Relaxed structures from a DFT study of gaseous LaCl2(OiPr); name: dichloro(isopropoxo)lanthanum

They can include metastable forms and fragments. An ion may have rearranged or come apart. Learned potentials proposed many of the starting structures.

The neutral form of LaCl2(OiPr) (3 C, 2 Cl, 7 H, 1 La and 1 O atoms, singlet), relaxed in ωB97X-D3(BJ):
14
pbc="F F F"
La 1.394 1.651 1.946
Cl 2.792 0.014 3.451
Cl 2.456 3.861 1.009
C 0.095 -0.145 -1.607
C -0.749 0.032 -0.348
C -1.233 -1.3 0.215
O -0.001 0.725 0.629
H 0.98 -0.766 -1.387
H 0.438 0.832 -1.982
H -0.481 -0.64 -2.406
H -1.631 0.651 -0.602
H -0.372 -1.937 0.478
H -1.852 -1.839 -0.519
H -1.836 -1.141 1.123

The cation of LaCl2(OiPr) (3 C, 2 Cl, 7 H, 1 La and 1 O atoms, charge +1, doublet), relaxed in ωB97X-D3(BJ):
14
pbc="F F F"
La 0.162 1.437 2.587
Cl 1.617 -0.623 2.812
Cl 1.4 3.305 1.424
C 0.562 0.502 -1.108
C -0.755 0.029 -0.523
C -0.754 -1.552 -0.254
O -1.049 0.539 0.699
H 1.406 0.23 -0.452
H 0.549 1.595 -1.24
H 0.729 0.038 -2.091
H -1.631 0.168 -1.19
H 0.071 -1.797 0.43
H -0.584 -1.998 -1.245
H -1.72 -1.874 0.152

The anion of LaCl2(OiPr) (3 C, 2 Cl, 7 H, 1 La and 1 O atoms, charge -1, doublet), relaxed in ωB97X-D3(BJ):
14
pbc="F F F"
La 1.243 1.731 2.089
Cl 2.903 -0.064 3.211
Cl 2.512 3.743 0.835
C 0.113 -0.087 -1.549
C -0.777 0.041 -0.31
C -1.227 -1.332 0.199
O -0.11 0.735 0.695
H 1.018 -0.668 -1.303
H 0.433 0.911 -1.889
H -0.413 -0.591 -2.379
H -1.687 0.609 -0.603
H -0.348 -1.931 0.49
H -1.792 -1.885 -0.572
H -1.868 -1.214 1.087

The neutral form of LaCl(OiPr) (3 C, 1 Cl, 7 H, 1 La and 1 O atoms, doublet), relaxed in ωB97X-D3(BJ):
13
pbc="F F F"
La 0.996 -2.211 2.084
Cl 3.483 -2.125 1.348
C 0.163 1.407 0.25
C -0.713 0.162 0.151
C -0.774 -0.389 -1.271
O -0.225 -0.836 1.028
H -0.221 2.215 -0.395
H 1.193 1.172 -0.064
H 0.192 1.776 1.287
H -1.739 0.421 0.475
H -1.4 -1.293 -1.308
H 0.239 -0.653 -1.618
H -1.195 0.355 -1.966

The cation of LaCl(OiPr) (3 C, 1 Cl, 7 H, 1 La and 1 O atoms, charge +1, singlet), relaxed in ωB97X-D3(BJ):
13
pbc="F F F"
La 0.968 -2.131 2.141
Cl 3.218 -2.21 1.007
C 0.149 1.443 0.26
C -0.697 0.183 0.16
C -0.699 -0.434 -1.229
O -0.191 -0.794 1.104
H -0.243 2.219 -0.414
H 1.191 1.232 -0.032
H 0.136 1.847 1.284
H -1.731 0.399 0.477
H -1.307 -1.351 -1.253
H 0.329 -0.674 -1.546
H -1.124 0.272 -1.959

The anion of LaCl(OiPr) (3 C, 1 Cl, 7 H, 1 La and 1 O atoms, charge -1, singlet), relaxed in ωB97X-D3(BJ):
13
pbc="F F F"
La 0.982 -2.21 2.166
Cl 3.462 -2.526 1.258
C 0.142 1.465 0.232
C -0.697 0.187 0.165
C -0.754 -0.372 -1.259
O -0.19 -0.772 1.043
H -0.269 2.255 -0.421
H 1.177 1.251 -0.081
H 0.172 1.842 1.267
H -1.734 0.442 0.473
H -1.356 -1.294 -1.278
H 0.263 -0.623 -1.604
H -1.197 0.355 -1.962
